Relaxed surfaces of LiNaSiB3 (P-3m1)

Miller indices refer to the conventional cell with roughly a = 4.9 Å, c = 8.2 Å. A slab's termination, or an adsorbate's site, needn't be the most stable one. Unless it was free, the lattice is the bulk crystal's, which may come from another functional.

A (0001) slab (12 B, 4 Li, 4 Na and 4 Si atoms), relaxed in r2SCAN:
24
Lattice="4.828 0 0 -2.414 4.1812 0 0 0 29.7834" pbc="T T F"
Na 0 2.787 7.415
Si 2.414 1.394 8.945
B 0.859 0.496 9.992
B 3.969 0.496 9.992
B 2.414 3.189 9.992
Li 0 2.787 10.09
Li 2.414 1.394 11.404
B 0 0.991 11.491
B -1.556 3.686 11.491
B 1.556 3.686 11.491
Si 0 2.787 12.537
Na 2.414 1.394 14.082
Na 0 2.787 15.701
Si 2.414 1.394 17.246
B 0.858 0.496 18.292
B 3.97 0.496 18.292
B 2.414 3.19 18.292
Li 0 2.787 18.379
Li 2.414 1.394 19.694
B 0 0.992 19.791
B -1.555 3.685 19.791
B 1.555 3.685 19.791
Si 0 2.787 20.838
Na 2.414 1.394 22.369

A (01-11) slab (18 B, 6 Li, 6 Na and 6 Si atoms), relaxed in r2SCAN with the first 12 atoms held:
36
Lattice="4.828 0 0 -2.414 9.2832 0 0 0 25.3702" pbc="T T F"
Li 2.414 3.729 11.143
B 0 3.988 11.463
Na 2.414 8.814 11.7
Si 2.414 1.534 12.25
B 0.858 2.875 12.58
B 3.97 2.875 12.58
B -0.858 4.658 12.79
B 0.858 4.658 12.79
Si 2.414 5.999 13.12
Na 0 8.002 13.671
B 0 3.545 13.907
Li 2.414 3.804 14.227
Li -0.001 1.926 7.483
Na -0.001 7.942 7.545
B 2.413 2.045 7.908
B 1.515 0.936 8.84
B 3.31 0.936 8.839
Si 2.413 8.894 8.769
B 1.511 2.851 9.028
B 3.314 2.852 9.028
Na 2.413 5.971 9.114
Si -0.001 4.171 9.416
B 2.413 1.743 10.052
Li -0.001 1.894 10.503
Li 0.001 5.639 14.867
B 2.415 5.79 15.319
Si 0.001 3.362 15.954
Na 2.415 1.562 16.256
B 1.514 4.681 16.342
B 3.317 4.681 16.342
B -1.515 6.597 16.53
B 1.518 6.597 16.531
Si 0.001 7.922 16.601
B 2.415 5.488 17.463
Na 2.415 8.874 17.825
Li 0.001 5.607 17.887

A (20-21) slab (36 B, 12 Li, 12 Na and 12 Si atoms), relaxed in r2SCAN with the first 34 atoms held:
72
Lattice="4.828 0 0 2.414 17.0958 0 0 0 28.5373" pbc="T T F"
Na 4.828 11.473 11.763
B 3.272 15.655 11.892
B 6.384 15.655 11.892
B 2.414 14.082 12.006
Li 2.414 6.973 12.065
Li 4.828 14.069 12.418
B 4.828 6.959 12.477
B 0.858 5.387 12.592
B 3.97 5.387 12.592
Na 2.414 9.568 12.72
Si 4.828 16.452 13.019
Si 2.414 12.626 13.491
Na 2.414 2.414 13.79
B 3.97 6.596 13.919
B 5.686 6.596 13.919
B 4.828 5.023 14.033
Li 2.414 15.01 14.092
Li 2.414 5.01 14.445
B 4.828 14.996 14.504
B 3.97 13.423 14.619
B 5.686 13.423 14.619
Na 4.828 0.509 14.747
Si 2.414 7.393 15.046
Si 4.828 3.567 15.518
Na 2.414 10.451 15.817
B 3.97 14.632 15.946
B 5.686 14.632 15.946
Li 4.828 5.95 16.12
B 4.828 13.06 16.06
B 2.414 5.937 16.531
Li 2.414 13.046 16.472
B 1.556 4.364 16.646
B 3.272 4.364 16.646
Na 4.828 8.546 16.774
Si 4.827 5.768 7.769
Li 4.827 8.509 8.222
Na 2.414 4.095 8.281
B 1.545 6.793 8.511
B 3.281 6.792 8.51
B 2.413 8.355 8.525
Na 2.405 11.17 8.7
Si 4.829 13.495 9.666
B 2.414 6.237 9.935
B 1.566 7.856 9.96
B 3.263 7.856 9.959
Li 4.828 16.182 10.102
Li 4.83 5.975 10.441
B 2.414 16.025 10.415
B 3.287 14.479 10.535
B 6.369 14.479 10.534
Na 4.828 1.533 10.937
Si 4.828 8.467 11.107
Si 2.414 4.647 11.398
Si 2.414 15.371 17.14
Si 4.828 11.552 17.43
Na 2.414 1.389 17.601
B 1.54 5.54 18.003
B 3.286 5.54 18.003
B 2.414 3.994 18.122
Li 4.826 14.044 18.095
Li 4.828 3.837 18.436
B 3.263 12.162 18.577
B 6.394 12.162 18.578
B 2.414 13.781 18.603
Si 4.827 6.524 18.871
Na 2.427 8.847 19.838
B 2.415 11.662 20.012
B 3.283 13.224 20.027
B 6.376 13.225 20.028
Li 4.83 11.508 20.315
Na 2.414 15.924 20.256
Si 4.829 14.25 20.768

A (02-21) slab (36 B, 12 Li, 12 Na and 12 Si atoms), relaxed in r2SCAN with the first 28 atoms held:
72
Lattice="4.828 0 0 -2.414 17.0958 0 0 0 27.9816" pbc="T T F"
B 0 2.529 11.833
Si 2.414 12.165 11.862
B 0 9.598 12.094
Si 0 17.058 12.065
Li 2.414 9.782 12.463
B 0.858 1.198 12.68
B 3.97 1.198 12.68
Na 0 14 12.837
Na 2.414 7.186 13.118
B 0.858 2.892 13.275
B 3.97 2.892 13.275
Li 0 11.404 13.491
Si 2.414 4.128 13.889
B 2.414 11.588 13.86
B 0 1.562 14.121
Si 0 9.021 14.092
Li 2.414 1.745 14.49
B 1.556 10.257 14.707
B 3.272 10.257 14.707
Na 0 5.963 14.864
Na 0 16.246 15.145
B -1.556 11.951 15.302
B 1.556 11.951 15.302
Li 0 3.368 15.518
B 2.414 3.551 15.887
Si 0 13.188 15.916
Si 0 0.985 16.12
B 2.414 10.621 16.148
Li -0.001 1.198 7.557
B 2.414 1.158 7.975
Na 0 8.458 8.259
Si 2.414 15.711 8.419
B -0.918 17.017 8.673
B 0.916 17.016 8.672
Na 0 13.195 8.883
B 1.533 1.813 9.224
B 3.293 1.814 9.224
Li 2.414 10.691 9.478
Na 2.412 5.143 9.633
Si -0.001 3.023 9.829
B 0 10.61 9.762
B 2.414 0.487 10.009
Si 2.414 8.091 10.084
Li -0.001 0.629 10.498
B -0.871 9.318 10.618
B 0.871 9.318 10.618
B -0.851 10.981 11.248
B 0.851 10.981 11.248
Na 2.414 15.129 11.285
Li 2.414 2.498 11.474
Li 0 10.652 16.508
B 1.564 2.169 16.733
B 3.265 2.169 16.733
Na 2.414 15.117 16.697
B 1.543 3.831 17.363
B 3.285 3.832 17.363
Li 2.415 12.521 17.483
Si 0 5.059 17.898
B 0 12.663 17.973
B 2.414 2.54 18.219
Si 2.415 10.127 18.153
Na 0.004 8.007 18.349
Li 0 2.459 18.503
B -0.879 11.336 18.758
B 0.881 11.337 18.758
Na 0.001 17.051 19.1
B -0.916 13.231 19.31
B 0.918 13.229 19.309
Si 2.414 14.536 19.562
Na 2.414 4.693 19.722
B 0 11.993 20.006
Li 2.415 11.952 20.425

A (01-12) slab (24 B, 8 Li, 8 Na and 8 Si atoms), relaxed in r2SCAN with the first 20 atoms held:
48
Lattice="4.828 0 0 0 11.7739 0 0 0 26.5511" pbc="T T F"
Na 0 10.269 11.396
Si 2.414 8.194 11.509
B 0.858 6.818 11.621
B 3.97 6.818 11.621
B 0.858 5.06 11.987
B 3.97 5.06 11.987
Si 2.414 3.684 12.099
Na 0 1.61 12.212
B 0 6.116 13.033
Li 2.414 6.464 13.254
Li 0 8.384 13.297
B 2.414 8.732 13.518
Na 2.414 1.464 14.339
Si 0 11.164 14.452
B 1.556 9.788 14.565
B 3.272 9.788 14.565
B 1.556 8.03 14.93
B 3.272 8.03 14.93
Si 0 6.654 15.042
Na 2.414 4.58 15.155
Na 2.414 5.16 6.7
Li 0 2.52 7.387
B 2.414 2.633 7.72
Si 0 5.093 8.608
B 1.542 3.718 8.739
B 3.286 3.718 8.739
B 1.544 1.937 9.07
B 3.284 1.937 9.07
Na 2.414 10.703 9.173
Si 0 0.669 9.362
B 2.414 2.997 10.131
Li 2.414 5.598 10.205
Li 0 3.446 10.387
B 0 5.751 10.575
B 2.414 9.097 15.976
Li 2.414 11.402 16.164
Li 0 9.25 16.346
B 0 0.078 16.42
Si 2.414 2.405 17.189
Na 0 4.146 17.378
B 0.87 1.137 17.481
B 3.958 1.137 17.481
B 0.872 11.13 17.812
B 3.956 11.13 17.812
Si 2.414 9.756 17.943
B 0 0.441 18.831
Li 2.414 0.555 19.164
Na 0 9.688 19.851

A (11-23) slab (36 B, 12 Li, 12 Na and 12 Si atoms), relaxed in r2SCAN with the first 30 atoms held:
72
Lattice="8.3624 0 0 4.1812 11.0065 0 0 0 26.2739" pbc="T T F"
B 9.354 3.628 10.903
Si 1.394 0.123 11.046
B 4.677 1.477 11.089
B 7.867 3.063 11.549
Si 2.787 4.418 11.593
B 3.19 0.913 11.736
Li 6.969 0.979 11.793
Na 6.969 8.381 11.85
B 3.686 2.605 12.074
B 4.677 0.348 12.382
Na 5.575 5.578 12.606
Li 1.394 1.974 12.663
B 5.172 2.04 12.72
Si 9.756 9.541 12.864
B 4.677 10.896 12.907
B 3.686 1.475 13.367
Si 6.969 2.829 13.41
B 11.552 10.331 13.553
Li 6.969 10.397 13.611
Na 2.787 6.793 13.668
B 7.867 1.016 13.892
B 4.677 9.766 14.2
Na 9.756 3.99 14.424
Li 5.575 0.386 14.481
B 0.991 0.452 14.538
Si 5.575 7.953 14.681
B 8.858 9.307 14.725
Si 2.787 1.241 15.228
B 12.048 10.893 15.185
B 7.371 8.742 15.371
Na 3.947 1.852 6.821
Si 1.512 3.197 7.535
B 4.528 4.971 7.844
B 3.068 4.32 8.138
Li 6.936 4.136 8.204
Na 8.285 0.718 8.254
B 3.543 6.078 8.656
B 4.674 3.604 8.772
Na 5.179 8.227 9.117
Si 5.57 1.779 9.232
Li 9.72 5.278 9.248
B 5.232 5.481 9.249
B 8.857 3.161 9.267
B 3.744 4.733 9.741
Li 2.786 2.413 9.903
B 7.359 2.573 9.918
Si 6.964 6.045 10.1
B 7.868 4.241 10.283
Na 10.287 7.948 10.293
B 8.851 1.953 10.545
Li 5.569 3.579 10.918
Li 11.156 8.791 15.356
B 7.873 10.418 15.729
Na 6.437 4.423 15.981
B 8.856 8.13 15.991
Si 9.761 6.326 16.174
B 9.366 9.798 16.356
Li 5.577 9.958 16.371
B 4.618 7.638 16.533
B 3.13 6.89 17.025
Li 7.005 7.092 17.026
B 7.867 9.21 17.007
Si 11.155 10.592 17.042
Na 3.183 4.144 17.157
B 3.689 8.766 17.502
B 4.82 6.293 17.617
Na 4.258 0.646 18.02
B 5.294 8.05 18.135
Li 9.789 8.235 18.069
B 3.834 7.399 18.43
Si 6.85 9.174 18.739
Na 4.416 10.519 19.453

A (12-33) slab (48 B, 16 Li, 16 Na and 16 Si atoms), relaxed in r2SCAN with the first 36 atoms held:
96
Lattice="9.5919 0 0 1.2151 12.7158 0 0 0 26.7915" pbc="T T F"
B 2.998 6.191 11.547
B 5.075 9.923 11.525
B 4.724 5.7 11.617
Si 2.092 8.049 11.773
Li 5.431 12.313 11.924
Na 7.744 3.843 11.967
Li 3.074 2.456 12.124
Na 10.353 10.926 12.081
Si 6.413 6.72 12.275
B 3.781 9.069 12.431
B 3.431 4.846 12.523
B 5.507 8.578 12.501
B 5.075 1.674 12.897
B 4.214 10.657 12.919
B 5.939 10.167 12.989
Si 3.308 12.516 13.145
Li 5.431 4.064 13.296
Na 8.959 8.31 13.339
Na 0.761 2.677 13.453
Li 4.289 6.923 13.495
Si 7.628 11.186 13.647
B 3.781 0.82 13.803
B 5.507 0.329 13.873
B 4.646 9.312 13.894
B 4.214 2.408 14.291
B 6.29 6.141 14.269
B 5.939 1.917 14.36
Si 3.308 4.267 14.517
Na 8.959 0.06 14.711
Li 6.646 8.531 14.668
Na 1.976 7.144 14.824
Li 5.504 11.389 14.867
Si 7.628 2.937 15.018
B 6.722 4.796 15.244
B 4.997 5.287 15.175
B 4.646 1.063 15.266
Na 5.556 8.685 7.129
Li 2.781 11.296 7.982
B 2.233 9.166 8.142
B 1.826 7.408 8.151
B 10.315 8.462 8.41
Si 3.652 6.791 8.487
B 10.489 10.096 8.554
B 2.457 0.866 8.949
B 3.726 8.997 8.86
Na 7.149 12.559 9.107
Li 2.952 3.365 9.212
Si 10.131 11.831 9.317
Na 8.445 1.884 9.536
Na 6.326 5.189 9.524
Si 5.185 10.359 9.528
B 1.156 0.045 9.657
B 2.405 8.26 9.667
B 4.214 12.191 9.674
Li 1.162 6.146 9.94
Na 8.18 9.398 9.973
B 3.768 5.533 10.147
B 3.525 1.178 10.169
B 1.655 1.737 10.154
Li 2.94 10.426 10.621
Si 0.822 3.527 10.673
Li 4.468 7.814 10.692
Si 5.18 2.257 10.876
B 2.211 0.321 10.998
B 4.247 4.122 11.069
B 2.528 4.603 11.074
B 7.193 6.383 15.717
B 5.474 6.865 15.723
B 7.509 10.666 15.793
Si 4.541 8.73 15.916
Li 5.253 3.173 16.099
Si 8.899 7.459 16.119
Li 6.78 0.561 16.171
B 5.953 5.454 16.645
B 8.066 9.249 16.637
B 6.196 9.808 16.623
Na 1.541 1.589 16.819
Li 8.559 4.841 16.852
B 7.316 2.726 17.124
B 8.565 10.942 17.134
B 6.722 11.512 17.117
Si 4.535 0.627 17.264
Na 3.395 5.798 17.268
Na 1.276 9.102 17.256
Si 10.396 11.871 17.474
Li 6.768 7.621 17.58
Na 3.787 11.143 17.684
B 7.264 10.12 17.843
B 5.994 1.99 17.932
B 8.824 0.891 18.237
Si 6.069 4.195 18.305
B 8.997 2.525 18.382
B 7.487 1.82 18.649
B 7.894 3.579 18.64
Li 8.155 12.406 18.81
Na 4.165 2.302 19.663
